Relaxed surfaces of TaMo5I2Te6H (P31)

Miller indices refer to the conventional cell with roughly a = 10.6 Å, c = 11.8 Å. A slab's termination, or an adsorbate's site, needn't be the most stable one. Unless it was free, the lattice is the bulk crystal's, which may come from another functional.

A (10-11) slab (6 H, 12 I, 30 Mo, 6 Ta and 36 Te atoms), relaxed in r2SCAN with the first 30 atoms held:
90
Lattice="10.7592 0 0 5.3796 14.8623 0 0 0 27.7431" pbc="T T F"
Te 6.79 1.321 11.111
Te 6.814 11.247 11.106
Te 12.183 6.178 11.189
Te 4.978 7.804 11.718
Te 10.295 12.698 11.775
Te 10.363 2.897 11.92
Mo 4.313 10.528 12.011
Mo 4.243 0.575 12.058
Mo 9.686 5.539 12.094
I 3.559 3.267 12.416
I 9.002 8.23 12.405
I 14.337 13.214 12.368
Te 7.054 14.669 12.95
Te 7.167 4.742 13.034
Te 12.545 9.705 13.005
Te 5.461 0.426 14.712
Te 5.358 10.351 14.709
Te 10.846 5.567 14.758
I 9.007 1.97 15.332
I 3.57 6.95 15.299
I 8.942 11.86 15.354
Ta 8.263 14.639 15.577
Mo 8.326 4.719 15.661
Mo 13.58 9.661 15.722
Te 2.183 2.388 15.941
Te 7.661 7.367 15.868
Te 12.917 12.313 15.938
Te 5.763 3.937 16.505
Te 11.069 9.004 16.643
Te 5.803 13.795 16.587
Te 5.239 1.295 7.424
Te 10.703 6.249 7.413
Te 5.332 11.367 7.442
I 3.628 7.84 8.015
I 8.898 12.798 8.02
I 8.928 2.865 8.063
Ta 8.267 5.612 8.403
Mo 2.826 0.624 8.514
Mo 13.711 10.532 8.455
Te 13.032 13.174 8.522
Te 2.159 3.265 8.601
Te 7.565 8.23 8.621
Te 11.168 9.766 9.182
Te 5.791 4.775 9.289
Te 5.687 14.838 9.345
Mo 5.206 9.649 9.584
Ta 10.68 14.47 9.632
Mo 10.573 4.592 9.671
Mo 4.41 2.288 9.912
Mo 9.889 7.225 9.938
Mo 4.489 12.237 9.888
H 8.987 5.544 10.243
H 3.644 0.548 10.253
H 14.328 10.461 10.264
Mo 8.01 13.778 10.55
Mo 8.126 3.847 10.619
Ta 13.372 8.737 10.609
Mo 12.764 11.477 10.809
Mo 1.969 1.557 10.866
Mo 7.414 6.476 10.891
Mo 10.569 3.791 16.861
Ta 5.265 8.645 16.872
Mo 10.556 13.595 16.945
Mo 4.503 1.401 17.195
Mo 9.864 6.409 17.157
Mo 4.432 11.319 17.193
H 8.948 14.59 17.428
H 8.934 4.642 17.485
H 3.603 9.608 17.484
Mo 13.414 7.958 17.821
Ta 7.956 2.927 17.859
Mo 8.109 12.884 17.907
Mo 7.404 5.625 18.095
Mo 12.72 10.572 18.146
Mo 2.027 0.618 18.17
Te 12.2 5.404 18.394
Te 6.807 0.338 18.488
Te 6.798 10.307 18.475
Te 10.363 1.985 19.063
Te 4.943 6.884 19.102
Mo 9.711 4.693 19.226
Te 10.36 11.921 19.24
Mo 4.255 9.578 19.274
Mo 9.677 14.557 19.272
I 3.646 2.359 19.7
I 8.999 7.346 19.662
I 14.36 12.248 19.722
Te 7.333 3.898 20.334
Te 12.585 8.869 20.276
Te 7.321 13.814 20.364

A (01-12) slab (9 H, 18 I, 45 Mo, 9 Ta and 54 Te atoms), relaxed in r2SCAN with the first 63 atoms held:
135
Lattice="10.7592 0 0 0 21.9397 0 0 0 30.6343" pbc="T T F"
Mo 8.13 2.2 12.034
Mo 8.019 16.742 12.016
Ta 7.988 9.483 12.101
I 3.559 4.049 12.4
I 3.622 11.351 12.393
I 3.578 18.623 12.367
Te 2.158 0.337 12.829
Te 10.363 3.602 12.828
Te 2.183 7.655 12.845
Te 2.281 14.893 12.83
Te 10.357 10.72 12.899
Te 10.295 18.097 12.952
I 9.007 7.101 13.334
I 8.949 14.379 13.312
I 8.942 21.752 13.349
Mo 4.488 16.296 13.62
Mo 4.41 1.689 13.661
Mo 4.5 9.024 13.681
Mo 1.965 2.729 14.278
Mo 2.037 10.071 14.325
Mo 2.017 17.303 14.281
Te 6.79 2.991 14.491
Te 6.814 17.609 14.473
Te 6.804 10.392 14.578
Te 5.466 14.009 14.75
Te 5.461 6.673 14.942
Te 5.358 21.295 14.925
Mo 4.243 4.02 15.116
Mo 4.307 11.369 15.102
Mo 4.313 18.596 15.077
H 3.614 2.215 15.335
H 3.586 9.487 15.309
H 3.559 16.842 15.335
Mo 2.821 0.444 15.487
Ta 2.883 7.611 15.481
Mo 2.946 15.008 15.482
Te 1.674 4.999 15.771
Te 1.788 12.398 15.779
Te 1.786 19.682 15.774
Te 0.31 1.438 16.027
Te 0.423 8.715 16.197
Te 0.383 15.942 16.157
Mo 5.174 9.088 16.348
Mo 5.188 16.301 16.251
Ta 5.268 1.736 16.375
Mo 2.639 2.717 16.933
Mo 2.75 10.114 16.951
Ta 2.609 17.397 17.018
I 8.958 4.598 17.285
I 8.938 11.964 17.318
I 9.002 19.265 17.31
Te 7.661 0.867 17.747
Te 7.537 8.251 17.746
Te 4.984 11.516 17.746
Te 7.563 15.569 17.762
Te 4.978 18.635 17.816
Te 4.915 4.072 17.87
I 3.57 0.353 18.23
I 3.562 7.727 18.267
I 3.627 15.015 18.252
Mo 9.867 2.271 18.537
Mo 9.789 9.604 18.578
Mo 9.88 16.938 18.598
I 8.999 3.372 7.448
I 8.891 10.677 7.435
I 8.942 18.01 7.459
Te 7.532 7.107 7.914
Te 7.465 14.481 7.909
Te 7.495 21.771 7.948
Mo 9.842 1.067 8.82
Mo 9.772 8.369 8.759
Mo 9.762 15.669 8.778
Mo 7.456 2.145 9.443
Mo 7.383 9.398 9.418
Te 1.339 9.601 9.365
Mo 7.413 16.739 9.424
Te 1.371 16.898 9.444
Te 1.386 2.374 9.529
Te 0.09 6.099 9.784
Te 0.023 13.363 9.975
Te 0.116 20.69 9.98
Mo 9.723 3.435 10.192
Mo 9.676 10.686 10.169
Mo 9.653 18.031 10.2
H 8.989 1.564 10.431
H 8.932 8.935 10.447
H 9.039 16.224 10.447
Mo 8.301 7.099 10.558
Mo 8.217 14.447 10.554
Ta 8.277 21.628 10.589
Te 7.16 4.474 10.811
Te 7.081 11.759 10.818
Te 7.047 19.021 10.824
Te 5.668 15.463 11.06
Te 5.755 0.817 11.187
Te 5.714 8.055 11.19
Mo 10.596 8.406 11.321
Mo 10.591 1.186 11.438
Ta 10.675 15.796 11.477
Mo 7.383 3.266 19.17
Mo 7.314 10.64 19.182
Mo 7.394 17.992 19.237
Te 1.449 3.568 19.457
Te 1.438 10.927 19.472
Te 1.447 18.278 19.564
Te 0.09 21.928 19.72
Te 10.746 7.277 19.905
Te 0.068 14.607 19.932
Mo 9.671 4.586 19.993
Mo 9.584 11.958 20.04
Mo 9.667 19.279 20.037
H 8.918 2.806 20.214
H 8.938 10.127 20.215
H 8.919 17.375 20.202
Mo 8.282 0.983 20.38
Mo 8.16 8.363 20.399
Ta 8.185 15.524 20.371
Te 7.102 5.681 20.684
Te 6.985 12.923 20.722
Te 7.117 20.321 20.746
Te 5.71 9.443 21.042
Te 5.813 2.033 21.191
Mo 10.506 2.285 21.151
Ta 10.569 9.675 21.227
Te 5.853 16.726 21.232
Mo 10.485 16.998 21.247
Mo 8.027 10.66 21.803
Mo 8.154 18.061 21.836
Ta 8.037 3.435 21.859
Te 10.394 4.556 22.717
Te 10.417 19.326 22.675
Te 10.282 11.904 22.778
I 8.997 1.028 23.177
I 8.876 8.337 23.182
I 8.976 15.734 23.257

A (10-12) slab (9 H, 18 I, 45 Mo, 9 Ta and 54 Te atoms), relaxed in r2SCAN with the first 95 atoms held:
135
Lattice="10.7592 0 0 0 21.9397 0 0 0 33.8761" pbc="T T F"
Mo 8.13 0.712 11.85
H 8.966 2.462 12.015
Mo 2.946 7.776 11.97
Mo 4.243 19.082 12.117
Mo 9.88 4.127 12.321
I 8.949 10 12.367
Te 0.383 6.758 12.509
Te 1.674 18.062 12.704
Mo 5.188 6.514 12.789
Te 10.363 21.319 12.755
Te 10.738 13.405 12.936
Mo 7.416 3.086 12.974
Te 2.281 10.205 13.042
Te 1.424 2.717 13.151
I 3.559 21.504 13.346
Ta 2.609 5.34 13.432
H 3.559 7.096 13.68
Mo 8.2 12.419 13.664
Mo 9.686 1.814 13.794
Mo 4.488 8.875 13.951
I 3.562 14.615 14.044
Te 4.978 4.077 14.188
Te 5.689 11.494 14.315
Te 7.167 0.751 14.417
Ta 10.647 11.05 14.429
Mo 2.017 7.837 14.56
Te 5.461 18.063 14.572
Te 6.814 7.528 14.75
Te 7.537 14.85 14.745
I 9.002 4.251 14.977
Mo 8.019 10.116 15.061
Ta 2.883 17.164 15.174
H 8.994 11.771 15.319
Mo 4.313 6.55 15.366
Mo 9.789 13.505 15.589
I 9.007 19.315 15.668
Te 0.423 16.033 15.847
Te 10.295 8.676 15.861
Te 1.786 5.444 16.031
Mo 5.174 15.732 16.115
Mo 7.344 12.49 16.248
Te 0.086 0.96 16.316
Te 1.411 12.184 16.388
Te 2.183 19.508 16.381
I 3.578 8.967 16.591
Mo 2.75 14.737 16.767
H 3.586 16.487 16.932
Mo 8.326 21.801 16.888
Mo 9.622 11.168 17.034
Mo 4.5 18.153 17.238
I 3.57 2.086 17.285
Te 5.763 20.783 17.426
Te 7.054 10.147 17.622
Te 4.984 13.404 17.672
Mo 10.568 20.539 17.707
Te 5.358 5.491 17.854
Mo 2.037 17.111 17.892
Te 7.661 2.291 17.959
Te 6.804 16.742 18.068
I 8.938 13.589 18.263
Ta 7.988 19.366 18.35
Mo 2.821 4.504 18.581
H 8.938 21.121 18.597
Mo 4.307 15.839 18.711
Mo 9.867 0.96 18.868
I 8.942 6.701 18.961
Te 10.357 18.102 19.106
Te 0.31 3.58 19.233
Ta 5.268 3.136 19.346
Te 1.788 14.776 19.334
Te 0.081 10.149 19.49
Mo 7.396 21.862 19.478
Te 2.158 6.935 19.662
Te 1.434 21.553 19.667
I 3.622 18.276 19.895
Mo 2.639 2.201 19.978
Ta 8.263 9.249 20.091
H 3.614 3.857 20.236
Mo 9.692 20.575 20.284
Mo 4.41 5.59 20.506
I 3.627 11.4 20.585
Te 4.915 0.761 20.778
Te 5.803 8.119 20.764
Te 7.165 19.47 20.949
Mo 10.553 7.818 21.032
Mo 1.965 4.576 21.165
Te 5.466 14.985 21.234
Te 6.79 4.27 21.305
Te 7.563 11.594 21.299
I 8.958 1.053 21.509
Mo 8.13 6.823 21.685
H 8.966 8.573 21.85
Mo 2.946 13.886 21.805
Mo 4.243 3.253 21.952
Mo 9.88 10.238 22.156
I 3.495 17.925 7.461
Te 5.255 21.308 7.967
Mo 2.806 20.341 8.798
I 8.941 0.621 9.115
Te 0.357 19.301 9.413
Te 10.702 4.045 9.616
Ta 5.258 19.087 9.557
Te 2.163 0.85 9.767
Mo 2.683 18.077 10.183
Ta 8.268 3.113 10.325
H 3.611 19.726 10.417
I 3.61 5.362 10.691
Mo 4.436 21.444 10.676
Te 4.955 16.667 10.811
Te 5.796 2.03 10.894
Mo 10.573 1.73 11.2
Mo 1.964 20.434 11.325
Te 7.55 5.499 11.41
Te 5.343 8.872 11.355
Te 6.85 20.058 11.481
Te 0.355 12.887 22.409
Te 1.805 2.248 22.598
Te 10.363 5.468 22.642
Mo 5.226 12.588 22.62
Mo 7.409 9.176 22.805
Te 1.421 8.804 23.017
Te 2.184 16.233 23.02
I 3.591 5.639 23.213
Ta 2.609 11.414 23.231
H 3.567 13.132 23.482
Mo 9.679 7.938 23.554
Mo 4.433 14.905 23.729
Te 4.979 10.131 24.1
Te 7.322 6.868 24.313
Mo 2.058 13.842 24.386
Te 6.767 13.785 24.566
I 9.013 10.312 24.834
Mo 4.366 12.616 25.131
Te 1.954 11.515 25.915
I 3.608 15.016 26.426

A (20-21) slab (9 H, 18 I, 45 Mo, 9 Ta and 54 Te atoms), relaxed in r2SCAN with the first 91 atoms held:
135
Lattice="10.7592 0 0 5.3796 24.9617 0 0 0 32.217" pbc="T T F"
Te 5.358 13.664 11.772
H 14.318 23.233 11.779
I 8.942 15.295 11.95
Mo 4.243 3.539 12.078
Mo 12.776 24.351 12.051
Te 12.917 15.898 12.377
Mo 9.88 20.036 12.437
Te 6.814 24.215 12.386
Te 4.915 0.835 12.604
Te 5.803 17.504 12.567
Ta 13.368 21.671 12.617
Mo 13.58 13.298 12.942
I 8.958 1.502 13.021
Mo 10.553 17.419 12.961
Te 1.674 3.063 13.155
Te 10.846 9.101 13.21
H 8.966 18.512 13.174
I 3.57 10.581 13.326
Mo 15.072 23.79 13.462
Mo 7.416 19.582 13.579
Te 7.661 11.145 13.749
Mo 4.41 15.312 13.853
Te 12.183 19.389 13.94
Te 11.069 12.937 14.014
Te 4.978 21.099 13.973
Mo 8.13 17.002 14.075
Mo 8.326 8.552 14.32
Ta 5.268 12.646 14.368
I 9.002 21.706 14.507
Te 5.461 4.168 14.661
H 3.614 13.754 14.66
Te 12.545 23.291 14.652
I 9.007 5.825 14.805
Mo 12.724 14.883 14.984
Mo 9.686 19.04 14.992
Te 2.183 6.403 15.266
Mo 9.867 10.609 15.268
Te 6.79 14.719 15.278
Te 5.763 8.049 15.356
Mo 13.398 12.266 15.43
Te 10.363 16.462 15.593
Ta 2.883 3.798 15.678
Mo 10.568 8.017 15.726
I 14.318 16.961 15.96
H 8.938 9.014 16.101
Te 7.167 18.551 16.123
Te 5.358 24.405 16.094
I 3.562 1.075 16.273
Mo 7.396 10.132 16.373
Mo 4.243 14.281 16.4
Te 7.537 1.678 16.699
Te 12.194 9.995 16.708
Mo 4.5 5.816 16.759
Te 11.183 3.284 16.889
Ta 7.988 7.451 16.939
Te 4.915 11.577 16.927
Mo 5.174 3.199 17.283
I 8.958 12.244 17.343
Mo 13.58 24.04 17.264
H 3.586 4.292 17.497
Te 12.434 13.805 17.478
Te 10.846 19.842 17.532
I 14.329 21.323 17.648
Mo 9.692 9.57 17.784
Mo 2.037 5.362 17.902
Te 7.661 21.887 18.071
Mo 9.789 1.092 18.175
Te 6.804 5.169 18.262
Te 10.357 6.879 18.295
Te 11.069 23.679 18.336
Mo 2.75 2.782 18.397
Mo 8.326 19.294 18.642
Ta 5.268 23.388 18.69
I 3.622 7.486 18.829
Te 7.165 9.071 18.974
Te 5.461 14.91 18.983
H 14.374 24.495 18.982
I 9.007 16.567 19.127
Mo 7.344 0.663 19.306
Mo 4.307 4.82 19.314
Te 1.411 0.499 19.6
Te 12.942 17.145 19.588
Mo 9.867 21.35 19.59
Te 5.763 18.791 19.678
Mo 13.398 23.007 19.752
Te 4.984 2.242 19.916
Ta 13.642 14.54 20
Mo 10.568 18.759 20.049
I 8.938 2.741 20.283
Te 1.788 4.331 20.445
H 8.938 19.755 20.423
Te 5.259 2.894 7.443
Te 2.082 5.102 8.131
Mo 2.839 2.541 8.664
Te 5.337 23.271 8.848
I 8.927 24.803 8.982
Te 7.67 0.361 9.363
Mo 4.372 4.507 9.514
Te 11.045 2.202 9.648
Mo 13.709 22.769 10.05
Ta 5.337 1.91 10.088
Te 10.696 18.353 10.311
H 3.681 2.941 10.362
I 14.384 20.061 10.406
Mo 2.014 4.05 10.653
Te 6.741 4.091 10.876
Te 7.556 20.6 10.891
Mo 15.257 24.815 10.933
Te 11.162 22.25 10.975
Mo 2.623 1.489 11.125
Ta 8.261 18.03 11.434
Mo 5.203 22.243 11.395
I 3.514 6.228 11.564
Mo 9.637 0.05 20.675
I 3.646 11.769 20.728
Mo 7.405 20.871 20.711
Mo 4.536 16.59 21.05
Te 12.205 20.735 21.053
Te 11.273 13.929 21.312
Ta 7.951 18.213 21.266
Te 4.934 22.369 21.307
Mo 5.161 13.985 21.587
I 8.998 22.973 21.714
H 3.572 15.075 21.755
Te 12.586 24.601 21.836
Mo 9.714 20.305 22.061
Mo 12.802 16.113 22.227
Te 6.869 15.869 22.587
Te 10.366 17.656 22.665
Mo 13.553 13.603 22.763
I 14.437 18.221 23.169
Te 7.341 19.857 23.354
Mo 4.333 15.554 23.544
Te 5.076 13.011 24.156
Te 12.738 15.148 24.827
